Relaxed surfaces of MgCu2 (P63/mmc)

Miller indices refer to the conventional cell with roughly a = 4.9 Å, c = 8.0 Å. A slab's termination, or an adsorbate's site, needn't be the most stable one. Unless it was free, the lattice is the bulk crystal's, which may come from another functional.

A (10-10) slab (24 Cu and 12 Mg atoms), relaxed in r2SCAN:
36
Lattice="4.9249 0 0 0 8.0158 0 0 0 25.7336" pbc="T T F"
Mg 0 4.431 7.248
Cu 2.462 6.012 7.235
Mg 0 7.593 7.248
Cu 1.186 2.004 7.976
Cu 3.739 2.004 7.976
Cu 2.462 0.012 8.576
Cu 2.462 3.996 8.576
Cu 1.213 6.012 9.325
Cu 3.712 6.012 9.325
Mg 0 0.501 10.066
Cu 2.462 2.004 10.076
Mg 0 3.506 10.066
Mg 2.462 4.501 11.449
Cu 0 6.012 11.41
Mg 2.462 7.522 11.449
Cu 1.248 2.004 12.168
Cu 3.676 2.004 12.168
Cu 0 0 12.867
Cu 0 4.008 12.867
Cu 1.248 6.012 13.565
Cu 3.676 6.012 13.565
Mg 2.462 0.493 14.284
Cu 0 2.004 14.324
Mg 2.462 3.514 14.284
Mg 0 4.509 15.668
Cu 2.462 6.012 15.658
Mg 0 7.514 15.668
Cu 1.213 2.004 16.409
Cu 3.712 2.004 16.409
Cu 2.462 4.02 17.158
Cu 2.462 8.004 17.158
Cu 1.186 6.012 17.758
Cu 3.739 6.012 17.758
Mg 0 0.423 18.486
Cu 2.462 2.004 18.499
Mg 0 3.585 18.486

A (0001) slab (16 Cu and 8 Mg atoms), relaxed in r2SCAN with the first 8 atoms held:
24
Lattice="4.9249 0 0 -2.4624 4.265 0 0 0 28.8454" pbc="T T F"
Mg 0 2.843 12.674
Cu 0 0 13.172
Mg 2.462 1.422 13.67
Cu 0 1.442 15.176
Cu -1.214 3.544 15.176
Cu 1.214 3.544 15.176
Mg 2.462 1.422 16.682
Cu 0 0 17.18
Cu 0 1.442 7.306
Cu -1.213 3.544 7.306
Cu 1.213 3.544 7.306
Mg 2.462 1.422 8.586
Cu 0 0 9.212
Mg 0 2.843 9.717
Cu 1.253 0.723 11.177
Cu 3.672 0.723 11.177
Cu 2.462 2.818 11.177
Mg 0 2.843 17.653
Cu 1.247 0.72 19.168
Cu 3.678 0.72 19.168
Cu 2.462 2.825 19.168
Mg 0 2.843 20.622
Cu 0 0 21.17
Mg 2.462 1.422 21.566

A (10-12) slab (32 Cu and 16 Mg atoms), relaxed in r2SCAN:
48
Lattice="4.9249 0 0 0 11.7053 0 0 0 25.7548" pbc="T T F"
Mg 0 3.076 7.361
Cu 1.23 0.553 7.685
Cu 3.695 0.553 7.685
Mg 2.462 9.706 7.926
Cu 0 5.871 8.179
Cu 2.462 2.418 8.498
Cu 0 8.211 8.506
Cu 0 10.621 8.926
Mg 2.462 6.811 9.015
Cu 1.215 4.275 9.478
Cu 3.709 4.275 9.478
Mg 0 1.683 9.921
Mg 2.462 11.687 10.126
Cu 1.252 9.08 10.435
Cu 3.673 9.08 10.435
Mg 0 6.532 10.817
Cu 2.462 2.714 10.956
Cu 2.462 5.149 11.4
Cu 0 10.977 11.391
Cu 2.462 7.569 11.901
Mg 0 3.77 12.045
Cu 1.248 1.164 12.396
Cu 3.677 1.164 12.396
Mg 2.462 10.271 12.758
Mg 0 8.577 12.997
Cu 1.215 5.979 13.358
Cu 3.71 5.979 13.358
Mg 2.462 3.374 13.71
Cu 0 11.279 13.854
Cu 0 1.994 14.355
Cu 2.462 7.872 14.364
Cu 0 4.429 14.798
Mg 2.462 0.611 14.938
Cu 1.211 9.768 15.32
Cu 3.714 9.768 15.32
Mg 0 7.162 15.628
Mg 2.462 5.46 15.834
Cu 1.247 2.868 16.277
Cu 3.678 2.868 16.277
Mg 0 0.332 16.74
Cu 2.462 8.228 16.829
Cu 2.462 10.637 17.248
Cu 0 4.725 17.256
Cu 2.462 1.272 17.576
Mg 0 9.142 17.829
Cu 1.233 6.59 18.07
Cu 3.692 6.59 18.07
Mg 2.462 4.068 18.393

A (10-13) slab (40 Cu and 20 Mg atoms), relaxed in r2SCAN with the first 19 atoms held:
60
Lattice="4.9249 0 0 2.4624 15.0986 0 0 0 25.4421" pbc="T T F"
Cu 3.676 13.159 10.74
Cu 6.173 13.159 10.74
Mg 2.462 0.659 10.889
Cu 4.925 4.413 11.489
Cu 2.462 7.87 11.689
Cu 4.925 11.326 11.888
Mg 2.462 15.081 12.488
Cu 1.249 2.581 12.637
Cu 3.676 2.581 12.637
Mg 2.462 5.196 12.776
Cu 4.925 13.612 12.821
Mg 4.925 6.929 12.865
Cu 3.711 9.545 13.004
Cu 6.139 9.545 13.004
Mg 2.462 12.143 13.154
Cu 2.462 0.799 13.754
Cu 4.925 4.256 13.953
Cu 2.462 7.712 14.152
Mg 4.925 11.467 14.752
Cu 2.462 14.968 7.32
Cu 2.462 3.505 7.6
Mg 4.925 7.289 8.041
Cu 2.462 5.747 8.301
Cu 3.698 9.842 8.277
Cu 6.152 9.842 8.277
Mg 2.462 12.371 8.255
Mg 4.925 14.225 8.297
Cu 1.25 1.648 8.5
Cu 3.675 1.648 8.5
Mg 4.925 4.251 8.555
Cu 2.462 8.016 9.208
Cu 4.925 11.602 9.331
Cu 2.462 14.945 9.661
Mg 2.462 3.614 10.252
Cu 1.212 6.2 10.369
Cu 3.713 6.2 10.369
Cu 4.925 2.143 10.554
Mg 4.925 8.831 10.567
Mg 2.462 10.574 10.64
Cu 3.672 14.051 14.887
Cu 6.177 14.051 14.887
Mg 4.925 1.582 14.971
Mg 2.462 3.298 15.074
Cu 2.462 10.02 15.075
Cu 1.25 5.928 15.272
Cu 3.674 5.928 15.272
Mg 4.925 8.509 15.375
Cu 2.462 12.319 16.109
Cu 2.462 0.518 16.304
Cu 4.925 4.114 16.435
Mg 2.462 7.88 17.07
Cu 3.713 10.482 17.097
Cu 6.137 10.482 17.097
Mg 4.925 12.981 17.233
Cu 4.925 6.389 17.334
Mg 2.462 14.893 17.286
Cu 1.236 2.286 17.357
Cu 3.688 2.286 17.357
Mg 2.462 4.835 17.598
Cu 4.925 8.634 18.02

A (11-20) slab (40 Cu and 20 Mg atoms), relaxed in r2SCAN:
60
Lattice="8.0158 0 0 0 8.5301 0 0 0 26.6669" pbc="T T F"
Cu 2.004 3.489 7.346
Cu 6.012 5.041 7.346
Mg 0.443 1.485 8.431
Mg 3.565 1.485 8.431
Mg 4.451 7.045 8.431
Mg 7.573 7.045 8.431
Cu 6.012 2.828 8.538
Cu 0 4.265 8.469
Cu 4.008 4.265 8.469
Cu 2.004 5.702 8.538
Cu 6.012 0.64 9.483
Cu 2.004 7.89 9.483
Cu 2.004 3.531 9.699
Cu 6.012 4.999 9.699
Cu 0 0 10.811
Cu 4.008 0 10.811
Cu 2.004 1.431 10.894
Mg 4.511 2.831 10.914
Mg 7.513 2.831 10.914
Mg 0.503 5.699 10.914
Mg 3.505 5.699 10.914
Cu 6.012 7.099 10.894
Cu 6.012 0.723 12.091
Cu 2.004 3.54 12.093
Cu 6.012 4.991 12.093
Cu 2.004 7.807 12.091
Mg 0.497 1.397 13.333
Mg 3.51 1.397 13.333
Cu 6.012 2.813 13.333
Cu 0 4.265 13.333
Cu 4.008 4.265 13.333
Cu 2.004 5.717 13.333
Mg 4.505 7.133 13.333
Mg 7.518 7.133 13.333
Cu 6.012 0.723 14.576
Cu 2.004 3.54 14.574
Cu 6.012 4.991 14.574
Cu 2.004 7.807 14.576
Cu 2.004 1.431 15.773
Mg 4.511 2.831 15.752
Mg 7.513 2.831 15.752
Mg 0.503 5.699 15.752
Mg 3.505 5.699 15.752
Cu 6.012 7.099 15.773
Cu 0 0 15.856
Cu 4.008 0 15.856
Cu 2.004 3.531 16.967
Cu 6.012 4.999 16.967
Cu 6.012 0.64 17.184
Cu 2.004 7.89 17.184
Cu 6.012 2.828 18.129
Cu 2.004 5.702 18.129
Mg 0.443 1.485 18.236
Mg 3.565 1.485 18.236
Cu 0 4.265 18.198
Cu 4.008 4.265 18.198
Mg 4.451 7.045 18.236
Mg 7.573 7.045 18.236
Cu 2.004 3.489 19.321
Cu 6.012 5.041 19.321

A (11-22) slab (40 Cu and 20 Mg atoms), relaxed in r2SCAN:
60
Lattice="8.5301 0 0 0 9.4078 0 0 0 24.8104" pbc="T T F"
Cu 2.826 0.43 7.423
Mg 7.036 1.67 8.008
Mg 5.764 6.402 8.022
Cu 0.715 9.209 8.245
Cu 4.268 2.132 8.263
Cu 3.515 4.534 8.281
Cu 7.879 4.509 8.324
Cu 0.016 6.788 8.317
Cu 4.954 9.201 8.29
Mg 1.448 2.569 8.428
Mg 2.799 7.274 8.416
Cu 5.717 3.845 9.209
Cu 7.09 8.54 9.224
Mg 2.83 0.418 10.099
Mg 1.441 5.125 10.064
Cu 8.507 0.834 10.318
Cu 3.544 3.196 10.335
Cu 7.803 3.18 10.29
Cu 4.286 5.559 10.298
Cu 0.727 7.898 10.345
Cu 5.01 7.899 10.305
Mg 5.675 1.265 10.6
Mg 7.127 5.963 10.61
Cu 1.436 2.54 11.353
Cu 2.834 7.245 11.36
Mg 5.682 3.835 12.134
Mg 7.113 8.538 12.13
Cu 3.539 1.916 12.395
Cu 7.8 1.894 12.416
Cu 0 4.252 12.405
Cu 0.73 6.61 12.394
Cu 4.991 6.587 12.416
Cu 4.265 8.956 12.405
Mg 2.848 4.669 12.677
Mg 1.417 9.373 12.68
Cu 5.696 1.258 13.45
Cu 7.094 5.963 13.457
Mg 1.403 2.54 14.2
Mg 2.855 7.238 14.211
Cu 3.52 0.604 14.505
Cu 7.803 0.605 14.465
Cu 4.244 2.944 14.512
Cu 0.727 5.323 14.521
Cu 4.986 5.307 14.476
Cu 0.023 7.669 14.493
Mg 7.089 3.378 14.746
Mg 5.7 8.085 14.712
Cu 2.813 4.658 15.602
Cu 1.44 9.371 15.586
Mg 5.732 1.229 16.394
Mg 7.082 5.934 16.382
Cu 8.514 1.715 16.493
Cu 0.651 3.994 16.486
Cu 5.015 3.969 16.529
Cu 4.262 6.371 16.547
Cu 3.576 8.71 16.521
Cu 7.815 8.702 16.565
Mg 2.766 2.101 16.788
Mg 1.494 6.833 16.803
Cu 5.704 8.073 17.388

A (20-21) slab (40 Cu and 20 Mg atoms), relaxed in r2SCAN with the first 20 atoms held:
60
Lattice="4.9249 0 0 2.4624 16.5892 0 0 0 24.1527" pbc="T T F"
Mg 4.925 6.534 10.339
Cu 2.462 2.777 10.81
Mg 2.462 15.608 11.282
Mg 4.925 11.37 11.625
Cu 2.462 0.469 11.688
Cu 3.711 8.772 11.659
Cu 6.139 8.772 11.659
Cu 2.462 6.65 11.841
Cu 1.214 4.528 12.022
Cu 3.711 4.528 12.022
Cu 2.462 12.83 11.993
Mg 4.925 1.93 12.056
Mg 4.925 14.28 12.4
Cu 2.462 10.523 12.871
Mg 4.925 6.765 13.343
Mg 2.462 2.527 13.686
Cu 2.462 8.216 13.749
Cu 3.711 16.518 13.72
Cu 6.139 16.518 13.72
Cu 2.462 14.396 13.901
Mg 2.463 0.16 7.279
Mg 2.462 12.406 7.537
Cu 4.925 1.555 7.617
Cu 3.659 9.882 7.67
Cu 6.19 9.882 7.669
Cu 4.924 7.728 7.843
Mg 2.462 3.089 7.912
Cu 4.925 14.013 7.904
Cu 1.209 5.611 8.006
Cu 3.716 5.611 8.007
Mg 2.463 15.362 8.314
Cu 4.925 11.681 8.68
Mg 2.462 7.846 9.097
Cu 1.213 1.048 9.612
Cu 3.711 1.047 9.612
Mg 4.925 3.616 9.584
Cu 4.925 9.348 9.661
Cu 4.923 15.506 9.802
Cu 2.462 5.063 9.945
Mg 2.462 10.769 10.033
Cu 3.675 13.368 9.962
Cu 6.173 13.368 9.964
Cu 4.924 3.952 14.025
Mg 4.924 9.694 14.083
Cu 3.713 12.273 14.064
Cu 6.137 12.273 14.066
Mg 2.462 5.459 14.592
Cu 4.925 1.619 15.009
Mg 4.924 14.521 15.374
Cu 1.215 7.672 15.72
Cu 3.71 7.672 15.72
Mg 2.463 10.205 15.823
Cu 2.464 15.889 15.791
Cu 4.925 5.556 15.852
Cu 1.265 3.413 16.022
Cu 3.659 3.413 16.023
Cu 4.924 11.769 16.093
Mg 2.462 0.882 16.161
Mg 2.462 13.147 16.411
Cu 4.925 9.493 16.743

A (21-30) slab (56 Cu and 28 Mg atoms), relaxed in r2SCAN:
84
Lattice="8.0158 0 0 0 13.0299 0 0 0 26.7169" pbc="T T F"
Cu 6.012 10.001 7.349
Cu 2.004 8.377 7.617
Mg 4.414 12.161 8.067
Mg 7.609 12.161 8.067
Cu 2.004 10.764 8.382
Cu 4.012 9.359 8.56
Cu 8.012 9.359 8.56
Cu 6.012 1.35 8.882
Cu 6.012 7.948 8.882
Mg 0.438 6.583 9.041
Mg 3.57 6.583 9.041
Cu 2.004 12.987 9.162
Mg 4.454 3.629 9.608
Mg 7.57 3.629 9.608
Cu 6.012 10.278 9.672
Cu 2.004 8.835 9.918
Cu 2.004 2.356 9.963
Cu 0.013 0.945 10.155
Cu 3.995 0.945 10.155
Cu 6.012 5.952 10.218
Cu 2.004 4.683 10.48
Cu 6.012 12.559 10.483
Mg 0.499 11.181 10.745
Mg 3.509 11.181 10.745
Mg 4.508 8.372 11.223
Mg 7.516 8.372 11.223
Cu 6.012 1.883 11.277
Cu 2.004 6.986 11.476
Cu 2.004 0.487 11.569
Cu 4.009 5.559 11.652
Cu 8.015 5.559 11.652
Cu 6.012 4.167 12.02
Cu 6.012 10.713 12.017
Mg 0.502 2.795 12.316
Mg 3.506 2.795 12.316
Cu 2.004 9.287 12.274
Cu 6.012 6.518 12.745
Mg 4.502 0.028 12.864
Mg 7.522 0.028 12.864
Cu 2.004 5.076 13.039
Cu 2.004 11.667 13.115
Cu 0 10.238 13.358
Cu 4.008 10.238 13.358
Cu 6.012 8.808 13.602
Cu 6.012 2.37 13.678
Mg 0.494 7.417 13.853
Mg 3.514 7.417 13.853
Cu 2.004 0.928 13.972
Mg 4.51 4.651 14.4
Mg 7.514 4.651 14.4
Cu 6.012 11.189 14.443
Cu 2.004 3.278 14.697
Cu 2.004 9.762 14.7
Cu 0.001 1.886 15.065
Cu 4.007 1.886 15.065
Cu 6.012 6.959 15.148
Cu 6.012 0.459 15.241
Cu 2.004 5.563 15.44
Mg 0.5 12.104 15.494
Mg 3.508 12.104 15.494
Mg 4.507 9.295 15.972
Mg 7.516 9.295 15.972
Cu 6.012 2.763 16.237
Cu 2.004 7.917 16.234
Cu 2.004 1.494 16.499
Cu 4.021 6.501 16.561
Cu 8.002 6.501 16.561
Cu 6.012 5.089 16.754
Cu 6.012 11.64 16.799
Cu 2.004 10.198 17.045
Mg 0.446 3.816 17.109
Mg 3.562 3.816 17.109
Cu 6.012 7.489 17.555
Mg 4.446 0.862 17.676
Mg 7.577 0.862 17.676
Cu 2.004 6.096 17.835
Cu 2.004 12.528 17.835
Cu 0.004 11.117 18.157
Cu 4.004 11.117 18.157
Cu 6.012 9.712 18.335
Mg 0.407 8.314 18.65
Mg 3.601 8.314 18.65
Cu 6.012 12.098 19.1
Cu 2.004 10.474 19.368

A (11-23) slab (48 Cu and 24 Mg atoms), relaxed in r2SCAN with the first 29 atoms held:
72
Lattice="8.5301 0 0 4.265 10.9007 0 0 0 25.1716" pbc="T T F"
Mg 2.843 6.26 10.653
Cu 5.707 2.752 10.769
Cu 4.986 8.191 10.781
Cu 9.251 8.214 10.756
Mg 7.108 10.144 10.884
Cu 4.265 10.51 11.221
Mg 9.952 10.876 11.559
Cu 3.544 1.906 11.687
Cu 7.809 1.929 11.661
Cu 7.088 7.368 11.674
Mg 9.952 3.859 11.789
Cu 4.265 4.226 12.127
Mg 7.108 4.592 12.464
Cu 1.442 1.083 12.579
Cu 4.986 6.545 12.567
Cu 9.251 6.522 12.592
Mg 11.373 8.475 12.695
Cu 8.53 8.842 13.032
Mg 5.687 9.208 13.37
Cu 7.809 0.237 13.498
Cu 3.544 0.261 13.472
Cu 2.823 5.699 13.485
Mg 5.687 2.191 13.6
Cu 8.53 2.557 13.937
Mg 2.843 2.923 14.275
Cu 4.986 4.853 14.403
Cu 9.251 4.877 14.377
Cu 9.972 10.315 14.39
Mg 7.108 6.807 14.505
Cu 0.79 0.778 7.394
Mg 2.73 2.642 7.408
Cu 8.45 2.942 7.714
Mg 5.726 3.378 8.02
Cu 7.746 5.307 8.143
Cu 3.61 5.246 8.162
Mg 10.008 7.182 8.225
Cu 7.097 10.747 8.205
Cu 4.265 7.488 8.581
Mg 7.052 7.982 8.754
Cu 9.957 4.468 8.937
Mg 7.076 0.794 8.987
Cu 4.989 9.844 8.954
Cu 9.185 9.856 9.016
Cu 4.35 1.297 9.331
Mg 1.376 1.649 9.828
Cu 11.347 9.039 9.834
Cu 3.527 3.57 9.853
Cu 7.795 3.604 9.914
Mg 5.695 5.575 10.018
Cu 8.535 5.929 10.314
Cu 4.275 7.149 14.834
Mg 9.967 7.498 15.125
Cu 12.066 9.461 15.238
Mg 1.38 0.514 15.328
Cu 7.076 4.021 15.318
Cu 7.793 9.489 15.302
Cu 4.356 0.853 15.838
Cu 4.919 3.201 16.137
Mg 7.075 1.361 16.171
Cu 9.255 3.206 16.194
Cu 5.697 8.607 16.198
Mg 2.797 5.074 16.438
Cu 8.495 5.534 16.607
Mg 5.745 5.896 16.949
Cu 2.838 2.305 16.956
Cu 7.835 7.821 17.032
Cu 3.541 7.753 17.057
Mg 10.009 9.678 17.17
Cu 4.204 10.128 17.435
Cu 0.793 1.388 17.767
Cu 9.953 7.027 17.775
Mg 6.991 10.41 17.751

A (20-23) slab (56 Cu and 28 Mg atoms), relaxed in r2SCAN with the first 36 atoms held:
84
Lattice="4.9249 0 0 2.4624 20.5116 0 0 0 26.4288" pbc="T T F"
Mg 4.925 14.693 10.935
Mg 2.462 8.122 11.147
Cu 2.462 3.604 11.18
Mg 4.925 19.599 11.213
Mg 2.462 13.028 11.425
Cu 1.214 5.62 11.867
Cu 3.711 5.62 11.867
Cu 2.462 15.857 11.89
Cu 2.462 18.323 12.013
Cu 4.925 0.277 12.137
Cu 3.676 10.514 12.16
Cu 6.173 10.514 12.16
Mg 4.925 3.107 12.602
Cu 4.925 12.53 12.847
Mg 4.925 17.047 12.814
Mg 4.925 8.013 12.88
Mg 2.462 1.442 13.092
Cu 3.676 14.546 13.534
Cu 6.173 14.546 13.534
Cu 2.462 4.271 13.557
Cu 2.462 6.737 13.68
Cu 2.462 9.203 13.803
Cu 3.711 19.44 13.827
Cu 6.139 19.44 13.827
Mg 2.462 12.032 14.269
Cu 4.925 0.944 14.514
Mg 4.925 5.461 14.481
Mg 2.462 16.938 14.546
Mg 4.925 10.367 14.759
Cu 1.249 2.96 15.2
Cu 3.676 2.96 15.2
Cu 4.925 13.197 15.224
Cu 4.925 15.662 15.347
Cu 1.214 7.854 15.494
Cu 3.711 7.854 15.494
Cu 4.925 18.128 15.47
Cu 1.213 4.276 7.371
Cu 3.713 4.276 7.37
Mg 4.927 1.814 7.941
Cu 4.925 6.302 7.929
Mg 4.925 10.809 7.956
Mg 4.925 15.674 8.232
Cu 1.258 8.361 8.586
Cu 3.668 8.362 8.586
Cu 2.462 0.419 8.722
Cu 4.925 18.565 8.69
Cu 2.463 2.866 8.797
Cu 3.692 13.181 8.848
Cu 6.159 13.179 8.849
Mg 2.463 5.875 9.156
Mg 2.462 19.619 9.41
Cu 2.463 15.153 9.482
Mg 2.463 10.688 9.6
Mg 4.925 4.146 9.814
Cu 4.924 6.966 10.242
Cu 3.705 17.165 10.195
Cu 6.144 17.165 10.197
Cu 4.925 9.423 10.367
Cu 1.211 1.583 10.496
Cu 3.716 1.583 10.496
Cu 4.924 11.881 10.472
Mg 2.463 0.434 15.892
Mg 2.463 14.378 16.129
Mg 2.463 5.323 16.212
Cu 2.461 9.877 16.153
Mg 2.463 19.296 16.346
Cu 3.719 11.883 16.849
Cu 4.926 1.674 16.921
Cu 6.133 11.886 16.85
Cu 4.924 4.145 16.991
Cu 4.926 6.553 17.136
Cu 3.682 16.775 17.148
Cu 6.166 16.774 17.151
Mg 4.926 9.462 17.617
Mg 2.462 2.695 17.786
Cu 4.925 18.759 17.86
Mg 2.461 7.723 17.982
Mg 4.926 14.241 17.988
Cu 1.229 0.217 18.383
Cu 3.697 0.217 18.383
Cu 2.462 10.496 18.44
Cu 2.465 13.018 18.561
Cu 2.464 15.372 18.642
Mg 2.462 18.271 19.065

A (10-13) slab (80 Cu and 40 Mg atoms), relaxed in r2SCAN:
120
Lattice="9.8497 0 0 2.4624 15.0986 0 0 0 25.6414" pbc="T T F"
Cu 2.462 14.958 7.35
Cu 2.462 3.496 7.615
Cu 7.388 3.495 7.616
Mg 4.923 7.291 8.033
Mg 9.852 7.288 8.032
Mg 2.462 12.374 8.246
Cu 2.463 5.742 8.297
Cu 7.387 5.742 8.295
Cu 3.698 9.847 8.27
Cu 6.149 9.844 8.28
Cu 8.626 9.843 8.279
Cu 11.077 9.845 8.269
Mg 7.387 12.338 8.362
Mg 4.915 14.252 8.377
Mg 9.86 14.25 8.379
Cu 1.251 1.643 8.521
Cu 8.597 1.641 8.521
Cu 3.673 1.66 8.559
Cu 6.174 1.66 8.559
Mg 9.849 4.249 8.568
Mg 4.924 4.251 8.564
Cu 2.465 8.015 9.193
Cu 7.386 8.012 9.193
Cu 4.916 11.615 9.322
Cu 9.859 11.613 9.322
Cu 7.386 14.917 9.532
Cu 2.461 14.953 9.696
Mg 2.461 3.622 10.269
Mg 7.388 3.622 10.269
Cu 1.213 6.201 10.361
Cu 3.713 6.195 10.362
Cu 6.135 6.192 10.359
Cu 8.639 6.199 10.357
Cu 4.923 2.105 10.579
Cu 9.848 2.157 10.568
Mg 4.92 8.827 10.557
Mg 9.856 8.828 10.556
Mg 2.463 10.581 10.635
Mg 7.388 10.537 10.664
Cu 6.171 13.184 10.733
Cu 8.605 13.183 10.733
Cu 3.671 13.159 10.771
Cu 11.103 13.157 10.772
Mg 2.463 0.675 10.941
Mg 7.386 0.674 10.942
Cu 4.923 4.414 11.495
Cu 9.85 4.429 11.5
Cu 2.464 7.874 11.668
Cu 7.384 7.863 11.666
Cu 4.936 11.327 11.85
Cu 9.841 11.326 11.852
Mg 2.462 15.07 12.501
Mg 7.388 15.073 12.473
Cu 1.248 2.591 12.645
Cu 3.677 2.579 12.647
Cu 6.171 2.583 12.647
Cu 8.6 2.594 12.645
Mg 2.463 5.212 12.789
Mg 7.386 5.208 12.791
Cu 4.925 13.612 12.821
Cu 9.85 13.612 12.821
Mg 4.924 6.914 12.852
Mg 9.851 6.918 12.851
Cu 3.711 9.547 12.995
Cu 6.139 9.535 12.996
Cu 8.637 9.532 12.996
Cu 11.066 9.543 12.994
Mg 7.387 12.154 13.14
Mg 2.462 12.151 13.169
Cu 2.451 0.799 13.791
Cu 7.396 0.799 13.79
Cu 4.923 4.251 13.973
Cu 9.853 4.263 13.975
Cu 2.464 7.711 14.147
Cu 7.387 7.696 14.142
Mg 4.924 11.451 14.7
Mg 9.851 11.451 14.699
Cu 3.679 14.04 14.908
Cu 11.095 14.041 14.908
Cu 6.178 14.065 14.871
Cu 8.596 14.067 14.87
Mg 4.924 1.544 15.006
Mg 9.849 1.589 14.977
Mg 2.467 3.299 15.084
Mg 7.381 3.297 15.085
Cu 2.464 10.02 15.062
Cu 7.389 9.969 15.073
Cu 1.252 5.933 15.283
Cu 3.675 5.93 15.279
Cu 6.174 5.924 15.281
Cu 8.598 5.927 15.284
Mg 4.926 8.504 15.372
Mg 9.849 8.504 15.372
Cu 7.389 12.271 15.946
Cu 2.463 12.307 16.109
Cu 2.471 0.51 16.32
Cu 7.378 0.512 16.319
Cu 4.922 4.11 16.449
Cu 9.851 4.113 16.448
Mg 2.463 7.875 17.078
Mg 7.388 7.877 17.073
Cu 3.714 10.465 17.082
Cu 6.137 10.483 17.121
Cu 8.64 10.484 17.12
Cu 11.062 10.465 17.083
Cu 4.924 6.384 17.344
Cu 9.85 6.384 17.347
Mg 4.935 12.972 17.264
Mg 9.839 12.974 17.262
Mg 2.462 14.886 17.279
Cu 1.238 2.281 17.362
Cu 3.69 2.279 17.371
Cu 6.16 2.281 17.372
Cu 8.611 2.282 17.362
Mg 7.387 14.85 17.395
Mg 2.464 4.834 17.608
Mg 7.385 4.837 17.609
Cu 4.926 8.629 18.026
Cu 9.849 8.63 18.025
Cu 7.388 12.266 18.292

A (20-21) slab (80 Cu and 40 Mg atoms), relaxed in r2SCAN:
120
Lattice="9.8497 0 0 2.4624 16.5892 0 0 0 24.6242" pbc="T T F"
Cu 9.849 3.801 7.426
Mg 2.449 0.163 7.759
Mg 7.4 0.168 7.763
Mg 2.465 12.421 7.998
Mg 7.385 12.418 7.998
Cu 9.85 1.534 8.08
Cu 4.926 1.553 8.101
Cu 3.658 9.89 8.128
Cu 6.191 9.89 8.129
Cu 8.585 9.886 8.126
Cu 11.115 9.887 8.125
Cu 4.924 7.742 8.308
Cu 9.85 7.732 8.305
Mg 2.463 3.1 8.372
Mg 7.384 3.103 8.37
Cu 1.221 5.615 8.446
Cu 8.628 5.616 8.446
Cu 4.925 14.022 8.373
Cu 9.848 14.023 8.375
Cu 3.722 5.631 8.503
Cu 6.128 5.633 8.502
Mg 2.463 15.374 8.799
Mg 7.386 15.373 8.788
Cu 4.924 11.688 9.134
Cu 9.851 11.686 9.135
Mg 2.458 7.846 9.56
Mg 7.392 7.846 9.562
Cu 1.205 1.031 10.112
Cu 8.643 1.032 10.112
Cu 3.704 1.06 10.09
Cu 6.144 1.061 10.092
Mg 4.925 3.626 10.067
Mg 9.849 3.609 10.097
Cu 4.924 9.356 10.121
Cu 9.851 9.352 10.117
Cu 4.934 15.508 10.285
Cu 9.838 15.507 10.284
Cu 2.456 5.076 10.429
Cu 7.392 5.076 10.429
Cu 3.677 13.372 10.428
Cu 6.173 13.368 10.43
Cu 8.595 13.367 10.423
Cu 11.101 13.372 10.424
Mg 2.464 10.77 10.485
Mg 7.385 10.767 10.486
Mg 4.924 6.553 10.838
Mg 9.849 6.55 10.829
Cu 2.455 2.784 11.302
Cu 7.394 2.785 11.304
Mg 2.465 15.606 11.774
Mg 7.385 15.615 11.765
Cu 3.709 8.764 12.116
Cu 6.141 8.766 12.115
Cu 8.634 8.763 12.112
Cu 11.066 8.762 12.112
Mg 4.925 11.368 12.077
Mg 9.851 11.377 12.062
Cu 2.464 0.482 12.173
Cu 7.385 0.48 12.172
Cu 2.463 6.649 12.312
Cu 7.387 6.65 12.312
Mg 4.925 1.931 12.547
Cu 1.216 4.536 12.512
Cu 3.709 4.534 12.509
Cu 6.141 4.535 12.509
Cu 8.633 4.537 12.512
Cu 2.465 12.819 12.452
Cu 7.385 12.817 12.452
Mg 9.849 1.923 12.563
Mg 9.848 14.283 12.85
Mg 4.927 14.274 12.86
Cu 2.456 10.515 13.32
Cu 7.395 10.515 13.322
Mg 4.925 6.746 13.787
Mg 9.85 6.749 13.795
Mg 2.464 2.532 14.138
Mg 7.386 2.53 14.139
Cu 2.457 8.223 14.195
Cu 7.393 8.224 14.195
Cu 3.717 16.522 14.202
Cu 6.139 16.521 14.194
Cu 8.636 16.516 14.196
Cu 11.061 16.516 14.2
Cu 2.474 14.382 14.34
Cu 7.378 14.381 14.339
Cu 4.925 3.943 14.503
Cu 9.848 3.948 14.507
Mg 9.85 9.69 14.527
Cu 3.705 12.239 14.532
Cu 6.146 12.24 14.535
Cu 8.644 12.269 14.512
Cu 11.056 12.268 14.512
Mg 4.925 9.674 14.557
Mg 2.458 5.454 15.062
Mg 7.392 5.454 15.064
Cu 4.926 1.611 15.491
Cu 9.848 1.614 15.49
Mg 4.926 14.516 15.836
Mg 9.85 14.515 15.826
Cu 3.722 7.667 16.122
Cu 6.127 7.668 16.122
Cu 1.222 7.683 16.178
Cu 8.629 7.684 16.178
Cu 2.464 15.866 16.249
Cu 4.926 5.557 16.317
Cu 9.85 5.567 16.319
Mg 2.465 10.197 16.254
Mg 7.387 10.2 16.252
Cu 7.387 15.867 16.251
Cu 1.264 3.414 16.498
Cu 3.658 3.41 16.495
Cu 6.192 3.41 16.496
Cu 8.585 3.413 16.5
Cu 4.924 11.747 16.523
Cu 9.85 11.766 16.544
Mg 2.465 0.882 16.626
Mg 7.385 0.878 16.626
Mg 2.449 13.132 16.861
Mg 7.401 13.136 16.865
Cu 9.851 9.499 17.199
